Relaxed structures from a DFT study of WF6 adsorbed on amorphous Si3N4 with 4.3 NH2 and 4.3 NH per nm²

They can include metastable forms and reference structures, such as a clean host or a free molecule. Learned potentials proposed many of the starting structures, and made any amorphous part.

A slab (F6H28N46Si31W), relaxed in r2SCAN+rVV10 with the first 39 atoms held:
112
Lattice="10.7284 0 0 0.5929 10.8538 0 0 0 30" pbc="T T F"
H 2.188 4.547 5
H 5.754 2.33 5.18
H 10.494 4.261 5.169
H 3.997 7.335 5.398
H 6.981 8.052 5.417
H 3.483 2.948 5.589
H 6.258 10.457 5.727
H 5.228 4.859 5.786
Si 1.007 4.577 5.898
H 1.956 8.568 6.009
H 10.335 1.802 6.179
N 3.734 6.919 6.282
Si 5.192 1.868 6.478
N 3.711 2.662 6.536
N 8.811 6.255 6.483
H 2.967 10.382 6.474
N 5.474 0.144 6.553
H 8.732 0.884 6.606
H 11.187 8.916 6.608
N 0.959 6.191 6.706
Si 7.428 7.49 6.714
N 8.138 0.096 6.828
Si 4.791 5.75 6.882
Si 2.231 7.385 6.867
N 10.335 8.554 7.019
N 1.193 3.546 7.276
Si 10.277 6.88 7.401
N 3.258 10.443 7.433
Si 10.619 2.415 7.501
N 6.178 6.616 7.522
Si 6.697 0.455 7.707
N 6.376 2.136 7.84
Si 2.889 3.427 7.774
Si 9.291 9.658 7.783
Si 8.696 4.95 7.914
N 7.897 8.588 7.904
N 9.094 3.269 7.985
N 3.942 4.813 8.137
N 2.371 7.853 8.543
Si 2.253 0.803 8.605
N 0.536 1.127 8.574
Si 3.467 9.265 8.646
Si 7.496 3.033 8.833
N 9.795 5.963 8.778
N 7.272 4.739 8.884
N 3.085 2.257 8.982
N 4.971 8.657 9.022
Si 6.643 8.913 9.044
Si 6.431 6.202 9.214
N 7.122 10.53 9.343
N 9.682 10.459 9.336
Si 3.914 5.11 9.82
N 3.385 10.584 9.833
Si 10.561 0.203 9.928
Si 1.944 7.088 10.104
N 7.055 7.583 10.084
N 5.016 6.288 10.231
N 2.284 5.359 10.261
Si 10.005 5.769 10.437
N 7.789 2.473 10.457
Si 8.432 10.323 10.521
Si 3.667 2.46 10.593
N 4.628 3.809 10.599
Si 4.687 7.932 10.623
N 11.082 7.074 10.734
N 10.497 4.136 10.807
N 1.025 9.691 10.767
N 4.749 1.274 11.194
N 10.464 1.373 11.249
N 3.03 7.956 11.155
Si 4.418 10.703 11.211
Si 9.415 2.794 11.263
Si 1.422 4.281 11.349
N 8.933 8.865 11.401
Si 6.457 1.782 11.544
N 2.206 2.732 11.514
H 5.098 4.011 11.478
N 8.689 6.014 11.498
Si 10.622 8.582 11.459
Si 7.891 7.509 11.566
N 5.277 9.275 11.563
N 7.4 0.404 11.895
Si 1.243 1.457 12.107
Si 2.202 9.206 12.122
H 8.601 5.349 12.256
N 2.334 0.047 12.365
H 5.518 9.113 12.531
H 7.845 10.694 12.72
N 6.183 2.886 12.817
N 9.079 3.194 12.921
N 0.761 8.707 12.938
N 1.346 4.834 12.997
N 7.011 7.546 13.038
H 0.944 5.758 13.118
H 6.957 3.4 13.211
H 9.86 3.664 13.368
H 6.605 6.708 13.424
H 8.732 2.453 13.516
H 5.449 2.664 13.476
H 2.241 4.829 13.477
F 3.226 8.963 13.595
H 0.747 8.179 13.795
H 7.235 8.206 13.766
N 1.076 1.641 13.865
F 5.108 10.601 13.931
F 3.562 1.84 14.01
H 1.275 2.576 14.212
H 0.224 1.291 14.288
W 2.753 0.182 14.5
F 1.69 10.279 14.932
F 3.934 9.885 15.839
F 2.473 1.254 16.007

A slab (F6H28N46Si31W), relaxed in r2SCAN+rVV10 with the first 39 atoms held:
112
Lattice="10.7284 0 0 0.5929 10.8538 0 0 0 30" pbc="T T F"
H 2.188 4.547 5
H 5.754 2.33 5.18
H 10.494 4.261 5.169
H 3.997 7.335 5.398
H 6.981 8.052 5.417
H 3.483 2.948 5.589
H 6.258 10.457 5.727
H 5.228 4.859 5.786
Si 1.007 4.577 5.898
H 1.956 8.568 6.009
H 10.335 1.802 6.179
N 3.734 6.919 6.282
Si 5.192 1.868 6.478
N 3.711 2.662 6.536
N 8.811 6.255 6.483
H 2.967 10.382 6.474
N 5.474 0.144 6.553
H 8.732 0.884 6.606
H 11.187 8.916 6.608
N 0.959 6.191 6.706
Si 7.428 7.49 6.714
N 8.138 0.096 6.828
Si 4.791 5.75 6.882
Si 2.231 7.385 6.867
N 10.335 8.554 7.019
N 1.193 3.546 7.276
Si 10.277 6.88 7.401
N 3.258 10.443 7.433
Si 10.619 2.415 7.501
N 6.178 6.616 7.522
Si 6.697 0.455 7.707
N 6.376 2.136 7.84
Si 2.889 3.427 7.774
Si 9.291 9.658 7.783
Si 8.696 4.95 7.914
N 7.897 8.588 7.904
N 9.094 3.269 7.985
N 3.942 4.813 8.137
N 2.371 7.853 8.543
Si 2.261 0.792 8.614
N 0.541 1.142 8.56
Si 3.487 9.262 8.631
Si 7.493 3.031 8.841
N 9.81 5.956 8.792
N 7.276 4.744 8.893
N 3.083 2.255 8.985
N 4.979 8.627 9.002
Si 6.638 8.918 9.042
Si 6.426 6.205 9.216
N 7.101 10.531 9.341
N 9.641 10.529 9.312
Si 3.937 5.095 9.822
N 3.427 10.561 9.806
Si 10.525 0.268 9.893
Si 1.966 7.086 10.111
N 7.037 7.591 10.101
N 5.013 6.29 10.24
N 2.314 5.355 10.302
N 7.789 2.466 10.462
Si 10.033 5.759 10.459
Si 8.421 10.339 10.508
Si 3.68 2.442 10.596
N 4.67 3.778 10.559
Si 4.699 7.948 10.622
N 0.967 9.678 10.588
N 0.387 7.054 10.782
N 10.534 4.129 10.876
N 3.031 8.005 11.148
N 4.746 1.263 11.231
N 10.49 1.362 11.265
Si 9.421 2.761 11.292
Si 1.479 4.236 11.339
Si 4.376 10.707 11.264
Si 10.631 8.592 11.424
N 8.954 8.862 11.361
N 2.239 2.704 11.543
H 5.082 4.018 11.455
N 8.728 6.032 11.526
Si 6.448 1.774 11.551
Si 7.906 7.515 11.557
N 5.26 9.281 11.59
Si 2.134 9.382 11.841
N 7.388 0.391 11.895
Si 1.281 1.413 12.218
H 8.559 5.318 12.226
N 2.937 10.847 12.309
H 5.761 9.125 12.459
H 7.868 10.68 12.725
N 6.172 2.831 12.858
N 8.97 3.181 12.913
F 4.011 5.388 12.863
N 0.834 8.865 12.868
N 7.023 7.654 13.035
N 1.478 4.892 13.054
H 0.93 5.751 13.091
H 6.828 3.518 13.191
H 6.299 6.982 13.261
H 8.424 2.466 13.383
H 5.307 2.787 13.372
H 9.801 3.309 13.48
H 0.956 4.188 13.586
H 0.934 8.249 13.659
N 0.803 1.929 13.801
H 7.583 7.81 13.863
F 3.352 3.44 14.137
H 0.074 1.358 14.212
F 2.311 6.916 14.421
H 1.581 1.96 14.451
W 3.185 5.268 14.535
F 4.597 6.464 14.855
F 1.66 4.891 15.561
F 3.957 4.632 16.102

A slab (H28N46Si31), relaxed in r2SCAN+rVV10 with the first 39 atoms held:
105
Lattice="10.7284 0 0 0.5929 10.8538 0 0 0 26" pbc="T T F"
H 2.188 4.547 5
H 5.754 2.33 5.18
H 10.494 4.261 5.169
H 3.997 7.335 5.398
H 6.981 8.052 5.417
H 3.483 2.948 5.589
H 6.258 10.457 5.727
H 5.228 4.859 5.786
Si 1.007 4.577 5.898
H 1.956 8.568 6.009
H 10.335 1.802 6.179
N 3.734 6.919 6.282
Si 5.192 1.868 6.478
N 3.711 2.662 6.536
N 8.811 6.255 6.483
H 2.967 10.382 6.474
N 5.474 0.144 6.553
H 8.732 0.884 6.606
H 11.187 8.916 6.608
N 0.959 6.191 6.706
Si 7.428 7.49 6.714
N 8.138 0.096 6.828
Si 4.791 5.75 6.882
Si 2.231 7.385 6.867
N 10.335 8.554 7.019
N 1.193 3.546 7.276
Si 10.277 6.88 7.401
N 3.258 10.443 7.433
Si 10.619 2.415 7.501
N 6.178 6.616 7.522
Si 6.697 0.455 7.707
N 6.376 2.136 7.84
Si 2.889 3.427 7.774
Si 9.291 9.658 7.783
Si 8.696 4.95 7.914
N 7.897 8.588 7.904
N 9.094 3.269 7.985
N 3.942 4.813 8.137
N 2.371 7.853 8.543
Si 2.262 0.795 8.617
N 0.54 1.137 8.561
Si 3.485 9.262 8.629
Si 7.499 3.027 8.84
N 9.797 5.968 8.783
N 7.277 4.74 8.897
N 3.079 2.261 8.998
N 4.979 8.625 8.998
Si 6.638 8.918 9.039
Si 6.423 6.199 9.214
N 7.103 10.531 9.344
N 9.649 10.523 9.317
Si 3.923 5.091 9.825
N 3.428 10.559 9.808
Si 10.532 0.269 9.905
Si 1.964 7.063 10.103
N 7.034 7.589 10.097
N 5.012 6.282 10.248
N 2.299 5.338 10.285
Si 10.029 5.745 10.439
N 7.795 2.452 10.458
Si 8.427 10.339 10.509
Si 3.657 2.449 10.623
N 4.644 3.788 10.595
Si 4.701 7.944 10.612
N 0.962 9.673 10.607
N 10.51 4.111 10.788
N 11.108 7.046 10.76
N 3.034 7.986 11.144
N 4.74 1.268 11.246
N 10.506 1.354 11.278
Si 9.448 2.756 11.273
Si 4.375 10.704 11.267
Si 1.428 4.238 11.368
Si 10.635 8.571 11.421
N 8.957 8.86 11.372
Si 6.455 1.771 11.543
H 5.112 4.004 11.471
N 8.736 6.032 11.522
Si 7.915 7.511 11.541
N 2.225 2.709 11.578
N 5.264 9.276 11.584
Si 2.141 9.359 11.834
N 7.39 0.386 11.901
H 8.511 5.3 12.184
Si 1.307 1.4 12.276
N 2.94 10.812 12.317
H 5.752 9.116 12.458
H 7.86 10.667 12.723
N 6.213 2.889 12.82
N 9.063 3.212 12.912
N 0.858 8.802 12.874
N 1.295 4.84 12.999
N 7.024 7.627 13.032
H 0.969 5.797 13.067
H 7.024 3.353 13.208
H 6.379 6.871 13.231
H 9.841 3.737 13.304
H 8.872 2.426 13.522
H 5.485 2.695 13.49
H 2.142 4.747 13.548
H 0.969 8.125 13.614
H 7.613 7.761 13.844
N 1.024 1.748 13.923
H 0.693 2.659 14.198
H 0.663 1.013 14.513
